Relaxed structures from a DFT study of gaseous HfMe(OMe); name: methoxo(methyl)hafnium

They can include metastable forms and fragments. An ion may have rearranged or come apart. Learned potentials proposed many of the starting structures.

The neutral form of HfMe(OMe) (2 C, 6 H, 1 Hf and 1 O atoms, singlet), relaxed in ωB97X-D3(BJ):
10
pbc="F F F"
Hf -0.307 -1.096 -0.663
C 1.816 -1.129 -1.158
H 2.554 -0.403 -0.812
H 2.15 -2.134 -0.841
H 1.823 -1.122 -2.264
C -1.616 1.222 1.179
O -1.334 0.103 0.379
H -0.901 2.027 0.983
H -2.624 1.585 0.961
H -1.561 0.947 2.236

The cation of HfMe(OMe) (2 C, 6 H, 1 Hf and 1 O atoms, charge +1, doublet), relaxed in ωB97X-D3(BJ):
10
pbc="F F F"
Hf -0.379 -1.593 -0.489
C 1.63 -0.994 -0.924
H 2.171 -0.723 -0.011
H 2.169 -1.819 -1.411
H 1.646 -0.129 -1.597
C -1.466 1.12 0.919
O -1.109 -0.126 0.316
H -0.73 1.871 0.634
H -2.455 1.404 0.562
H -1.477 0.989 2

The anion of HfMe(OMe) (2 C, 6 H, 1 Hf and 1 O atoms, charge -1, doublet), relaxed in ωB97X-D3(BJ):
10
pbc="F F F"
Hf 0.375 -1.057 0.303
C 1.868 -1.211 -1.392
H 2.837 -1.44 -0.908
H 1.576 -2.113 -1.963
H 2.027 -0.393 -2.104
C -1.756 1.273 1.215
O -0.968 0.147 1.08
H -1.165 2.142 1.542
H -2.246 1.542 0.266
H -2.548 1.11 1.962
